Relaxed surfaces of AgAuGa2Te4 (I-4)

Miller indices refer to the conventional cell with roughly a = 6.3 Å, c = 12.1 Å. A slab's termination, or an adsorbate's site, needn't be the most stable one. Unless it was free, the lattice is the bulk crystal's, which may come from another functional.

A (101) slab (3 Ag, 3 Au, 6 Ga and 12 Te atoms), relaxed in r2SCAN+rVV10 with the first 10 atoms held:
24
Lattice="6.271 0 0 -3.1355 6.8285 0 0 0 30.3319" pbc="T T F"
Au 3.136 2.694 11.99
Te 1.581 0.596 12.771
Ga 0 5.389 13.383
Te -1.479 3.318 14.063
Ga 0 1.255 14.776
Te 1.555 6.067 15.398
Ag 3.136 3.949 16.168
Te 1.479 1.866 16.871
Au 0 6.643 17.561
Te -1.555 4.545 18.342
Te 1.642 3.51 7.31
Te -1.494 6.15 8.239
Ga 2.754 1.618 8.576
Ga 0.009 4.221 9.192
Te 4.853 2.083 9.961
Ag -2.958 6.683 10.496
Te 1.486 4.766 11.312
Ga -0.004 2.513 18.952
Te 4.815 0.407 19.631
Ga 3.224 5.211 20.422
Te 1.688 3.074 20.913
Ag 2.776 0.484 21.422
Au -0.175 4.426 22.068
Te -2.191 5.839 22.8

A (101) slab (3 Ag, 3 Au, 6 Ga and 12 Te atoms), relaxed in r2SCAN+rVV10 with the first 10 atoms held:
24
Lattice="6.271 0 0 -3.1355 6.8285 0 0 0 30.3421" pbc="T T F"
Te 1.555 6.067 12
Ag 3.136 3.949 12.771
Te 1.479 1.866 13.474
Au 0 6.643 14.164
Te -1.555 4.545 14.944
Ga 0 2.509 15.556
Te 4.792 0.438 16.236
Ga 3.136 5.204 16.949
Te 1.555 3.187 17.571
Ag 3.136 1.069 18.342
Te 1.016 4.613 7.589
Ag 3.037 6.183 8.204
Au 2.902 3.43 9.013
Te 1.766 0.748 9.408
Ga 0.091 5.407 9.894
Te -1.391 3.36 10.736
Ga 0.04 1.199 11.355
Te -1.681 5.809 19.053
Au 0.222 3.941 19.813
Te 4.832 1.764 20.399
Ga 3.105 6.436 21.15
Ga 2.712 2.226 21.773
Te 1.552 4.518 22.069
Te 1.618 0.309 23.028

A (110) slab (3 Ag, 3 Au, 6 Ga and 12 Te atoms), relaxed in r2SCAN+rVV10 with the first 8 atoms held:
24
Lattice="7.514 0 0 -2.2803 7.1596 0 0 0 25.6116" pbc="T T F"
Te 3.818 2.635 11.634
Ga 3.757 0 11.706
Au -1.14 3.58 11.706
Te -1.015 6.301 11.779
Ga 0 0 13.924
Ag 2.617 3.58 13.924
Te 2.735 6.33 13.87
Te 0.033 2.633 13.977
Te -1.131 6.152 6.719
Te 3.784 2.732 7.336
Ga 6.052 3.934 7.895
Au 3.207 0.071 7.953
Ag -1.975 6.918 9.224
Te 0.11 2.613 9.468
Ga 2.568 3.571 9.499
Te 2.762 6.209 9.62
Te -0.981 6.222 15.994
Ga 6.271 3.601 16.105
Te 3.855 2.571 16.227
Au 1.993 6.659 16.438
Ga 2.3 4.154 17.592
Ag 7.037 0.259 17.692
Te 0.064 2.947 18.265
Te 2.643 6.263 18.982

A (102) slab (5 Ag, 5 Au, 10 Ga and 20 Te atoms), relaxed in r2SCAN+rVV10 with the first 8 atoms held:
40
Lattice="6.271 0 0 0 17.4497 0 0 0 23.2438" pbc="T T F"
Te 4.792 2.038 11.597
Ga 0 4.218 11.614
Au 0 8.58 11.614
Te 4.614 10.744 11.615
Ag 0 12.942 11.614
Te 4.69 15.195 11.56
Ga 0 17.305 11.614
Te 4.716 6.342 11.684
Te 4.633 2.271 6.492
Te 4.79 6.427 7.132
Te 4.402 15.241 7.164
Te 4.585 10.632 7.323
Ag 5.783 0.058 7.827
Ga 5.701 4.091 7.904
Au 5.639 13.028 7.877
Ga 5.825 8.537 8.2
Au 4.09 2.148 9.065
Ag 3.154 6.191 9.387
Te 1.603 13.049 9.392
Ga 3.083 15.274 9.357
Te 1.669 0.028 9.543
Te 1.487 4.01 9.457
Te 1.726 8.607 9.515
Ga 3.084 10.916 9.462
Te 1.426 4.223 13.803
Te 1.646 8.477 13.797
Ga 3.066 10.66 13.754
Te 1.753 13.003 13.782
Te 1.424 17.212 13.815
Ag 3.185 2.1 13.899
Ga 3.169 6.256 13.88
Au 3.639 15.352 14.032
Ga 5.926 12.831 15.229
Ga 5.493 17.046 15.18
Au 5.45 3.845 15.376
Ag 5.72 8.289 15.37
Te 4.596 10.745 15.904
Te 4.313 6.149 16.16
Te 4.442 1.594 16.304
Te 4.802 14.832 16.423

A (110) slab (6 Ag, 6 Au, 12 Ga and 24 Te atoms), relaxed in r2SCAN+rVV10 with the first 24 atoms held:
48
Lattice="8.8685 0 0 0 12.1321 0 0 0 27.8102" pbc="T T F"
Te 2.289 1.528 11.634
Te 6.724 7.594 11.634
Ag 0 0 11.688
Ga 4.434 0 11.688
Te 6.579 1.528 11.742
Ga 0 6.066 11.688
Ag 4.434 6.066 11.688
Te 2.145 7.594 11.742
Te 8.815 4.538 13.833
Te 4.381 10.605 13.833
Au 2.217 3.033 13.905
Ga 6.651 3.033 13.905
Ga 2.217 9.099 13.905
Au 6.651 9.099 13.905
Te 4.488 4.538 13.977
Te 0.054 10.605 13.977
Ga 0 0 16.122
Ag 4.434 0 16.122
Te 6.724 1.528 16.069
Ag 0 6.066 16.122
Ga 4.434 6.066 16.122
Te 2.289 7.594 16.069
Te 2.145 1.528 16.176
Te 6.579 7.594 16.176
Te 6.45 1.929 6.738
Te 1.981 1.814 7.425
Ag 4.475 0.654 8.035
Ga 8.43 1.313 8.215
Te 8.6 10.801 8.86
Au 6.759 2.916 9.314
Te 4.586 4.67 9.326
Te 0.15 4.667 9.513
Ga 2.448 3.265 9.575
Te 4.291 10.557 9.589
Ga 6.679 9.689 10.142
Au 1.541 9.767 10.396
Au 7.327 3.701 17.415
Ga 2.19 3.623 17.669
Te 4.577 4.491 18.221
Ga 6.42 9.331 18.235
Te 8.718 10.733 18.297
Au 2.109 8.982 18.496
Te 4.282 10.736 18.484
Te 0.268 4.735 18.95
Ga 0.439 7.379 19.595
Ag 4.393 6.72 19.775
Te 6.888 7.88 20.385
Te 2.419 7.995 21.072
